Relaxed crystal structures

WN2 (Fd-3m), relaxed in r2SCAN:
{"group": "Fd-3m", "origin": 2, "cell": {"a": 8.504}, "sites": [["W", "8b", 0.375, 0.375, 0.375], ["N", "16d", 0.5, 0.5, 0.5]]}
